Relaxed surfaces of Ta3V5N10 (Cmcm)

Miller indices refer to the conventional cell with roughly a = 14.2 Å, b = 4.9 Å, c = 10.1 Å. A slab's termination, or an adsorbate's site, needn't be the most stable one. Unless it was free, the lattice is the bulk crystal's, which may come from another functional.

A (112) slab (80 N, 24 Ta and 40 V atoms), relaxed in r2SCAN:
144
Lattice="7.662 0 0 3.1468 13.6448 0 0 0 28.6435" pbc="T T F"
N 3.537 13.027 7.542
N 4.299 9.777 7.669
N 6.659 5.844 7.882
V 3.187 11.203 8.081
N 6.939 2.27 8.187
V 7.604 4.139 8.241
N 6.288 12.26 8.173
N 7.124 8.892 8.431
Ta 6.625 0.327 8.512
N 1.543 5.165 8.467
V 5.766 10.392 8.505
Ta 8.004 7.117 8.559
N 9.123 11.781 8.653
N 2.137 1.618 8.895
V 2.528 3.514 9.008
N 4.207 4.46 9.147
N 2.128 8.095 9.094
Ta 4.859 13.303 9.076
V 8.731 9.895 9.219
Ta 3.026 6.23 9.4
V 5.391 2.849 9.47
N 4.228 11.23 9.543
N 4.864 0.875 9.556
Ta 5.791 5.621 9.677
Ta 7.551 12.456 9.679
N 4.754 7.43 9.795
V 3.706 9.233 9.78
V 8.132 2.241 10.01
N 7.061 3.983 10.007
N 7.605 0.289 10.203
N 6.999 10.56 10.205
N 7.471 6.891 10.414
V 6.387 8.639 10.412
V 3.242 1.559 10.658
N 2.084 3.259 10.714
N 9.743 9.879 10.874
N 5.872 13.272 10.905
N 2.603 6.208 11.234
V 9.18 7.93 11.16
N 4.87 2.629 11.327
V 5.975 0.878 11.381
N 4.784 9.237 11.524
N 8.563 12.616 11.624
V 4.267 7.278 11.825
Ta 6.47 3.843 11.919
N 5.422 5.595 11.854
Ta 8.114 10.663 11.92
N 7.59 2.012 11.984
V 1.042 0.224 12.062
N 7.512 8.646 12.172
N 3.673 11.973 12.391
V 7.065 6.686 12.48
N 2.682 1.378 12.643
N 8.118 4.917 12.611
Ta 3.149 9.982 12.635
Ta 1.498 3.104 12.744
V 6.903 13.277 12.702
N 2.651 7.972 12.809
N 6.464 11.328 13.025
V 2.105 6.076 13.155
N 5.398 0.751 13.323
Ta 4.293 2.555 13.305
N 3.174 4.29 13.274
Ta 5.896 9.363 13.277
V 9.727 12.682 13.376
N 5.41 7.363 13.56
N 9.196 10.709 13.722
V 4.803 5.451 13.842
N 5.912 3.705 13.942
N 0.545 0.093 13.965
V 4.804 12.043 14.048
N 8.113 6.742 14.253
N 4.269 10.074 14.391
V 7.579 4.773 14.596
N 1.028 3.078 14.678
N 6.47 13.111 14.702
V 7.579 11.365 14.802
N 3.187 6.107 14.921
N 6.972 9.453 15.084
Ta 4.942 0.616 15.339
N 3.838 2.42 15.32
V 2.655 4.134 15.268
Ta 6.487 7.453 15.367
N 9.208 12.527 15.37
V 2.616 10.74 15.489
N 5.918 5.488 15.618
N 2.069 8.844 15.835
Ta 0.075 0.068 15.899
V 5.479 3.539 15.942
N 6.554 1.793 16.001
Ta 9.233 6.834 16.008
N 4.265 11.899 16.033
V 5.317 10.13 16.164
N 8.71 4.843 16.253
N 4.87 8.17 16.471
V 8.193 2.948 16.582
N 1.646 1.159 16.66
Ta 4.268 6.153 16.724
Ta 5.913 12.973 16.724
V 8.115 9.538 16.819
N 6.961 11.221 16.789
N 3.819 4.2 17.019
N 7.599 7.579 17.12
N 4.365 0.542 17.317
V 3.26 2.293 17.262
N 9.779 10.608 17.41
V 3.202 8.886 17.483
N 6.51 3.544 17.738
N 2.64 6.937 17.77
N 10.299 13.558 17.93
V 5.993 1.612 17.985
V 5.995 8.178 18.232
N 4.911 9.925 18.229
N 1.63 2.882 18.441
N 5.383 6.256 18.439
V 1.103 0.93 18.634
N 5.322 12.833 18.637
N 7.628 9.386 18.848
V 8.676 7.583 18.864
Ta 4.831 4.36 18.965
Ta 6.591 11.195 18.967
N 4.371 2.296 19.087
N 8.154 5.586 19.1
V 3.844 0.323 19.173
Ta 9.356 10.586 19.244
V 3.651 6.921 19.424
N 2.593 8.721 19.549
N 8.176 12.356 19.497
Ta 7.524 3.513 19.568
V 9.854 13.302 19.636
N 7.098 1.553 19.748
N 3.259 5.036 19.991
Ta 2.61 2.844 20.131
V 6.616 6.424 20.139
Ta 4.379 9.699 20.085
N 5.258 7.924 20.212
N 3.177 11.651 20.177
V 4.779 12.677 20.402
N 2.296 0.901 20.457
N 6.094 4.556 20.47
V 1.533 5.613 20.563
N 5.723 10.972 20.762
N 8.083 7.039 20.975
N 1.184 3.789 21.102

A (201) slab (40 N, 12 Ta and 20 V atoms), relaxed in r2SCAN with the first 28 atoms held:
72
Lattice="4.9103 0 0 2.4551 12.3417 0 0 0 26.4812" pbc="T T F"
N 4.049 9.368 11.08
Ta 4.91 1.686 11.237
N 3.274 6.434 11.43
V 3.305 11.168 11.547
N 0.827 3.569 11.668
Ta 2.455 8.305 11.853
N 1.628 0.699 12.037
V 1.605 5.442 12.158
N 6.547 10.176 12.275
Ta 2.455 2.582 12.468
N 5.772 7.242 12.626
V 5.699 12.007 12.7
N 3.274 4.443 12.878
N 4.083 1.516 13.161
V 4.17 6.287 13.32
N 4.083 11.057 13.479
N 3.274 8.13 13.763
V 0.789 0.567 13.94
N 5.772 5.332 14.015
Ta 2.455 9.991 14.172
N 1.636 2.398 14.365
V 1.605 7.132 14.483
N 6.539 11.874 14.603
Ta 2.455 4.268 14.788
N 5.737 9.004 14.972
V 3.305 1.405 15.093
N 3.274 6.139 15.21
Ta 4.91 10.887 15.404
N 1.529 6.88 7.652
V 1.731 1.987 7.815
N 3.435 1.343 7.943
N 0.829 3.757 7.865
Ta 5.119 5.576 8.323
V 5.784 8.568 8.312
N 6.586 10.37 8.372
N 4.149 7.747 8.631
V 4.109 2.867 8.796
Ta 7.287 12.162 8.896
N 3.329 4.749 9.032
V 3.311 9.466 9.321
N 0.868 1.771 9.4
Ta 2.641 6.703 9.398
N 4.032 11.276 9.602
V 1.687 3.68 9.801
N 6.54 8.468 10.003
N 5.797 5.544 10.146
V 5.63 10.328 10.401
N 3.3 2.79 10.58
N 6.538 12.144 10.759
V 4.118 4.642 11.02
N 4.05 3.172 15.523
V 4.116 7.946 15.632
N 1.638 0.423 15.884
N 3.312 9.826 16.131
V 0.73 2.24 16.248
N 5.789 7.033 16.484
N 1.608 4.106 16.622
V 6.613 8.913 16.888
N 4.044 1.3 17.029
Ta 2.609 5.87 17.233
N 5.756 10.751 17.188
V 3.299 3.09 17.284
N 3.309 7.812 17.625
Ta 2.364 0.363 17.743
N 4.113 4.778 17.983
V 4.229 9.879 17.977
N 1.671 2.193 18.205
V 0.848 3.998 18.314
Ta 5.077 7.008 18.296
N 5.678 8.771 18.669
N 3.838 11.329 18.811
N 1.496 5.655 18.958

A (512) slab (100 N, 30 Ta and 50 V atoms), relaxed in r2SCAN:
180
Lattice="12.5835 0 0 -6.0022 12.6514 0 0 0 26.4662" pbc="T T F"
N 4.134 5.992 7.591
N -4.636 11.908 7.581
N 0.954 5.797 7.908
N 2.339 8.663 7.93
N 10.849 0.812 7.974
N 4.969 0.661 8.393
N 6.209 3.214 8.494
Ta 2.641 5.03 8.478
V -3.131 12.585 8.508
V 4.337 2.593 8.575
N -1.901 4.303 8.636
V 5.648 5.119 8.581
N 7.609 5.737 8.561
V 7.174 7.695 8.587
N -3.587 8.147 8.555
V -4.187 10.243 8.599
N -2.329 10.834 8.648
Ta 3.781 7.651 8.677
N 1.688 11.978 8.67
Ta 6.961 1.364 8.817
Ta -0.376 11.387 8.827
Ta 6.374 12.632 8.75
Ta 9.536 6.18 8.861
N 8.875 1.91 8.971
N -1.025 6.865 9.023
V 0.931 7.577 8.998
N 0.291 9.518 9.001
V 10.729 2.485 9.184
V -0.287 5.065 9.175
V 2.25 10.109 9.192
V 3.536 12.615 9.178
N 5.688 6.836 9.641
N 3.011 1.665 9.652
N 4.338 4.293 9.721
N 7.05 9.247 9.669
N 2.614 6.688 9.893
N -4.291 11.705 9.902
N -0.016 1.586 9.974
N 1.352 4.215 10.03
N 3.966 9.256 10.021
N 5.19 11.746 9.999
V 5.983 3.458 10.632
V -3.899 8.463 10.635
V 4.666 0.871 10.676
V 7.283 5.856 10.696
V -2.639 10.944 10.694
N 6.612 1.481 10.757
N 9.284 6.455 10.791
N -0.667 11.599 10.767
Ta 1.676 0.77 10.934
Ta 3.007 3.358 10.915
N 7.907 4.008 10.894
Ta 5.595 8.382 10.926
N -1.961 9.045 10.897
Ta 8.604 2.11 11.02
Ta -1.289 7.096 11.003
Ta 0.036 9.611 11.042
N 9.361 0.152 11.082
N 10.621 2.664 11.143
N 0.696 7.691 11.131
N -0.58 5.184 11.205
N 2.006 10.256 11.181
V -0.007 3.274 11.29
V 3.972 10.897 11.301
V 11.285 0.692 11.366
V 1.399 5.815 11.353
V 2.665 8.291 11.37
N 4.674 2.498 11.929
N 7.323 7.549 11.904
N -2.631 12.611 11.932
N 6.038 4.972 11.952
N -3.905 10.049 11.994
N 1.627 2.444 12.237
N 3 4.949 12.286
N 4.284 7.541 12.267
N 5.613 10.012 12.276
N -5.628 12.579 12.333
V 6.296 1.589 12.943
V 7.645 4.221 12.879
V 8.94 6.681 12.868
V -2.268 9.232 12.944
V -0.972 11.832 12.893
N 8.265 2.254 13.091
N 9.631 4.804 13.118
N -1.667 7.309 13.085
N -0.328 9.868 13.098
N 0.925 12.378 13.12
Ta 10.262 2.84 13.164
Ta 4.665 4.119 13.233
Ta 7.26 9.152 13.19
Ta 1.664 10.445 13.233
N -0.3 3.435 13.348
Ta -0.932 5.398 13.303
N 2.403 8.512 13.346
Ta -3.932 11.737 13.276
N 10.997 0.93 13.381
N 1.066 5.985 13.375
N 3.657 11.022 13.368
V 3.035 6.649 13.523
V 5.596 11.657 13.523
V 0.391 1.557 13.598
V 1.686 4.017 13.587
V 4.301 9.058 13.573
N -3.627 8.311 14.133
N 5.046 0.697 14.199
N 6.33 3.29 14.18
N 7.703 5.794 14.23
N -2.285 10.878 14.19
N 3.292 3.266 14.514
N 4.656 5.74 14.538
N 5.959 8.279 14.534
N 7.233 10.84 14.472
N 2.007 0.689 14.563
V 7.931 2.424 15.113
V -1.954 7.547 15.101
V 0.663 12.598 15.096
V 9.338 4.964 15.176
V -0.644 9.993 15.165
N 8.634 0.547 15.335
N 9.911 3.054 15.261
N -1.29 5.574 15.323
N 1.322 10.634 15.285
Ta 0.727 6.129 15.446
N -0.03 8.086 15.385
Ta 3.292 11.279 15.424
Ta 10.619 1.143 15.464
Ta 7.654 7.469 15.532
Ta -2.267 12.508 15.541
N 1.423 4.23 15.573
Ta 6.324 4.88 15.551
N 5.29 11.845 15.569
N 0.046 1.783 15.675
N 2.718 6.757 15.709
N 3.995 9.291 15.699
V 2.047 2.383 15.77
V 3.348 4.78 15.834
V 4.664 7.367 15.79
V 5.968 9.946 15.772
V -5.356 12.427 15.831
N 7.978 4.023 16.436
N -0.638 11.633 16.445
N 9.346 6.652 16.492
N -1.862 9.144 16.467
N 6.716 1.551 16.574
N 7.619 9.184 16.564
N 4.992 3.946 16.745
N 3.642 1.402 16.825
N 6.319 6.573 16.814
N -3.721 11.642 16.797
V 9.618 3.173 17.291
V -1.398 5.753 17.283
V -0.207 8.275 17.288
V 1.078 10.781 17.274
N 10.356 1.373 17.443
V 8.399 0.662 17.468
N 0.456 6.328 17.495
N 3.038 11.372 17.465
Ta -0.205 2.058 17.605
Ta 2.37 6.874 17.649
Ta 3.705 9.503 17.64
Ta -3.045 8.257 17.716
Ta 5.55 0.588 17.789
N -1.352 3.935 17.83
N 1.641 8.912 17.796
N 5.658 10.056 17.818
N 0.334 0.091 17.911
V 2.157 0.544 17.879
N 1.722 2.501 17.905
V 3.683 3.119 17.886
V 4.993 5.645 17.891
V 7.515 10.647 17.867
Ta 6.689 3.208 17.989
N 3.122 5.024 17.972
V 6.46 8.305 17.958
N 4.362 7.577 18.073
N -1.519 7.426 18.492
N 0.989 12.227 18.536
N 8.376 2.441 18.558
N 5.196 2.246 18.876
N 7.965 8.981 18.885
